Relaxed surfaces of CuBe2Fe2Al (P4/mmm)

Miller indices refer to the conventional cell with roughly a = 2.7 Å, c = 8.3 Å. A slab's termination, or an adsorbate's site, needn't be the most stable one. Unless it was free, the lattice is the bulk crystal's, which may come from another functional.

A (001) slab (2 Al, 4 Be, 2 Cu and 4 Fe atoms, net moment 0.1 μB), relaxed in r2SCAN with the first 6 atoms held:
12
Lattice="2.5789 0 0 0 2.5789 0 0 0 31.9894" pbc="T T F"
Al 1.289 1.289 11.886
Fe 0 0 13.749
Be 1.289 1.289 15.288
Cu 0 0 16.701
Be 1.289 1.289 18.114
Fe 0 0 19.653
Cu 0 0 7.092
Be 1.289 1.289 8.456
Fe 0 0 10.02
Al 1.289 1.289 21.509
Fe 0 0 23.386
Be 1.289 1.289 24.746
